Relaxed structures from a DFT study of gaseous SiH2(NiPr2); name: (diisopropylamido)dihydridosilicon

They can include metastable forms and fragments. An ion may have rearranged or come apart. Learned potentials proposed many of the starting structures.

The neutral form of SiH2(NiPr2) (6 C, 16 H, 1 N and 1 Si atoms, doublet), relaxed in ωB97X-D3(BJ):
24
pbc="F F F"
Si 0.703 1.897 -1.193
H -0.481 2.81 -1.245
H 1.845 2.593 -0.52
C -1.951 0.791 0.743
C -1.046 -0.046 -0.165
C -1.656 -0.235 -1.557
N 0.308 0.523 -0.235
C 1.408 -0.277 0.322
C 1.248 -0.484 1.831
C 1.61 -1.598 -0.426
H -1.51 0.888 1.746
H -2.083 1.804 0.332
H -2.946 0.328 0.841
H -0.953 -1.046 0.287
H -2.644 -0.718 -1.489
H -1.003 -0.857 -2.187
H -1.794 0.735 -2.062
H 2.321 0.325 0.173
H 0.357 -1.09 2.064
H 1.15 0.484 2.345
H 2.123 -1.012 2.243
H 0.74 -2.265 -0.313
H 1.763 -1.413 -1.5
H 2.489 -2.135 -0.036

The cation of SiH2(NiPr2) (6 C, 16 H, 1 N and 1 Si atoms, charge +1, singlet), relaxed in ωB97X-D3(BJ):
24
pbc="F F F"
Si 0.612 2.012 -0.832
H -0.473 2.834 -1.381
H 2.004 2.481 -0.834
C -1.979 0.806 0.743
C -1.076 -0.047 -0.145
C -1.629 -0.245 -1.554
N 0.304 0.538 -0.201
C 1.43 -0.285 0.351
C 1.242 -0.517 1.848
C 1.598 -1.572 -0.45
H -1.547 0.932 1.746
H -2.15 1.803 0.303
H -2.962 0.325 0.851
H -0.955 -1.032 0.324
H -2.602 -0.755 -1.508
H -0.949 -0.856 -2.165
H -1.79 0.721 -2.062
H 2.339 0.325 0.212
H 0.36 -1.139 2.061
H 1.142 0.435 2.391
H 2.12 -1.046 2.245
H 0.731 -2.242 -0.341
H 1.748 -1.362 -1.52
H 2.48 -2.116 -0.082

The anion of SiH2(NiPr2) (6 C, 16 H, 1 N and 1 Si atoms, charge -1, singlet), relaxed in ωB97X-D3(BJ):
24
pbc="F F F"
Si 0.29 2.412 0.224
H 1.72 2.661 -0.306
H 0.747 2.36 1.714
C -2.089 0.199 0.713
C -1.049 -0.027 -0.399
C -1.622 0.4 -1.758
N 0.226 0.63 -0.141
C 1.322 -0.236 0.262
C 1.066 -0.998 1.574
C 1.764 -1.194 -0.858
H -1.699 -0.14 1.686
H -2.308 1.276 0.797
H -3.031 -0.342 0.505
H -0.873 -1.118 -0.454
H -2.59 -0.091 -1.968
H -0.912 0.148 -2.563
H -1.765 1.493 -1.764
H 2.17 0.442 0.45
H 0.244 -1.728 1.464
H 0.793 -0.283 2.366
H 1.964 -1.555 1.899
H 0.969 -1.915 -1.118
H 2.008 -0.618 -1.764
H 2.655 -1.777 -0.56
